Relaxed structures from a DFT study of CH3OH adsorbed on Si-terminated Mo5Si3(110)

They can include metastable forms and reference structures, such as a clean host or a free molecule. Learned potentials proposed many of the starting structures, and made any amorphous part.

A slab (CH4Mo30OSi24), relaxed in rev-vdW-DF2 with the first 21 atoms held:
60
Lattice="10.0396 0 0 -0.743 10.012 0 0 0 22.5" pbc="T T F"
Si 9.141 0.834 6
Si 7.344 2.503 6
Si 5.547 4.172 6
Si 3.75 5.84 6
Si 1.953 7.509 6
Si 0.156 9.178 6
Mo 6.842 0.161 7.01
Mo 1.4 1.508 7.01
Mo 3.248 3.498 7.01
Mo 7.846 4.845 7.01
Mo -0.346 6.835 7.01
Mo 4.251 8.183 7.01
Si 4.121 0.834 7.129
Si 0.527 4.172 7.129
Si 6.973 7.509 7.129
Mo 8.93 2.409 8.058
Mo 5.758 2.597 8.058
Mo 5.335 5.746 8.058
Mo 2.164 5.935 8.058
Mo 1.741 9.083 8.058
Mo 8.61 9.272 8.058
Mo 5.006 0.019 9.425
Si 0.778 0.835 9.363
Si 7.46 0.838 9.376
Mo 3.241 1.66 9.44
Mo 1.415 3.356 9.443
Si 3.866 4.164 9.396
Si 7.218 4.173 9.373
Mo -0.353 4.993 9.427
Mo 7.857 6.692 9.432
Si 0.284 7.502 9.376
Si 3.627 7.507 9.373
Mo 6.092 8.33 9.432
Mo 8.939 2.435 10.714
Mo 5.726 2.603 10.74
Mo 5.354 5.766 10.707
Mo 2.171 5.904 10.742
Mo 1.766 9.094 10.715
Mo 8.593 9.255 10.72
Mo 6.855 0.178 11.735
Mo 1.364 1.475 11.696
Mo 7.869 4.861 11.722
Mo -0.331 6.849 11.736
Mo 4.265 8.211 11.72
Si 4.13 0.827 11.822
Si 0.516 4.182 11.829
Mo 3.258 3.505 11.881
Si 6.977 7.514 11.851
Si 9.145 0.85 12.756
Si 7.344 2.516 12.751
Si 5.598 4.232 12.764
Si 3.805 5.902 12.763
Si 1.966 7.511 12.753
Si 0.17 9.181 12.755
H 1.839 2.808 14.099
O 2.755 3.164 14.138
H 3.65 1.332 14.672
C 3.539 2.36 15.052
H 4.525 2.835 15.118
H 3.053 2.361 16.037

A slab (CH4Mo30OSi24), relaxed in rev-vdW-DF2 with the first 21 atoms held:
60
Lattice="10.0396 0 0 -0.743 10.012 0 0 0 22.5" pbc="T T F"
Si 9.141 0.834 6
Si 7.344 2.503 6
Si 5.547 4.172 6
Si 3.75 5.84 6
Si 1.953 7.509 6
Si 0.156 9.178 6
Mo 6.842 0.161 7.01
Mo 1.4 1.508 7.01
Mo 3.248 3.498 7.01
Mo 7.846 4.845 7.01
Mo -0.346 6.835 7.01
Mo 4.251 8.183 7.01
Si 4.121 0.834 7.129
Si 0.527 4.172 7.129
Si 6.973 7.509 7.129
Mo 8.93 2.409 8.058
Mo 5.758 2.597 8.058
Mo 5.335 5.746 8.058
Mo 2.164 5.935 8.058
Mo 1.741 9.083 8.058
Mo 8.61 9.272 8.058
Mo 5.008 0.01 9.436
Si 0.776 0.831 9.377
Si 7.466 0.831 9.382
Mo 3.234 1.658 9.413
Mo 1.409 3.353 9.433
Si 3.877 4.17 9.377
Si 7.217 4.173 9.376
Mo -0.354 4.989 9.432
Mo 7.861 6.684 9.415
Si 0.278 7.512 9.376
Si 3.629 7.51 9.382
Mo 6.086 8.332 9.441
Mo 8.939 2.419 10.731
Mo 5.761 2.568 10.733
Mo 5.336 5.773 10.733
Mo 2.154 5.924 10.731
Mo 1.77 9.082 10.733
Mo 8.582 9.269 10.733
Mo 1.396 1.51 11.726
Mo 3.245 3.501 11.726
Mo 7.852 4.835 11.725
Mo -0.336 6.829 11.725
Mo 6.822 0.154 11.805
Si 4.068 0.884 11.78
Si 7.041 7.445 11.781
Mo 4.256 8.203 11.805
Si 0.529 4.17 11.854
Si 5.545 4.169 12.747
Si 0.157 9.179 12.747
Si 9.155 0.847 12.777
Si 7.356 2.518 12.784
Si 3.737 5.825 12.777
Si 1.937 7.495 12.784
O 5.254 9.1 13.759
H 5.94 8.461 14.058
H 4.598 0.401 14.506
C 4.59 9.712 14.917
H 6.085 0.233 15.511
H 4.09 8.922 15.492

A slab (CH4Mo30OSi24), relaxed in rev-vdW-DF2 with the first 21 atoms held:
60
Lattice="10.0396 0 0 -0.743 10.012 0 0 0 22.5" pbc="T T F"
Si 9.141 0.834 6
Si 7.344 2.503 6
Si 5.547 4.172 6
Si 3.75 5.84 6
Si 1.953 7.509 6
Si 0.156 9.178 6
Mo 6.842 0.161 7.01
Mo 1.4 1.508 7.01
Mo 3.248 3.498 7.01
Mo 7.846 4.845 7.01
Mo -0.346 6.835 7.01
Mo 4.251 8.183 7.01
Si 4.121 0.834 7.129
Si 0.527 4.172 7.129
Si 6.973 7.509 7.129
Mo 8.93 2.409 8.058
Mo 5.758 2.597 8.058
Mo 5.335 5.746 8.058
Mo 2.164 5.935 8.058
Mo 1.741 9.083 8.058
Mo 8.61 9.272 8.058
Mo 5.003 0.016 9.433
Si 0.772 0.836 9.376
Si 7.471 0.833 9.377
Mo 3.241 1.652 9.432
Mo 1.415 3.347 9.415
Si 3.872 4.175 9.376
Si 7.224 4.173 9.382
Mo -0.359 4.995 9.441
Mo 7.86 6.685 9.437
Si 0.278 7.505 9.382
Si 3.628 7.506 9.377
Mo 6.085 8.333 9.413
Mo 8.93 2.436 10.733
Mo 5.748 2.587 10.731
Mo 5.364 5.745 10.733
Mo 2.137 5.932 10.733
Mo 1.751 9.094 10.731
Mo 8.612 9.243 10.733
Mo 6.839 0.164 11.726
Mo 1.407 1.498 11.725
Mo 3.259 3.492 11.725
Mo 4.248 8.185 11.726
Si 0.596 4.108 11.781
Mo 7.85 4.866 11.805
Mo -0.367 6.83 11.805
Si 6.919 7.559 11.78
Si 4.123 0.833 11.854
Si 9.139 0.832 12.746
Si 3.752 5.843 12.746
Si 7.332 2.488 12.777
Si 5.532 4.159 12.784
Si 1.967 7.522 12.777
Si 0.168 9.194 12.784
O 8.851 5.765 13.76
H 9.538 5.126 14.057
H 7.447 7.073 14.508
C 8.189 6.378 14.918
H 7.697 5.587 15.499
H 8.94 6.919 15.506
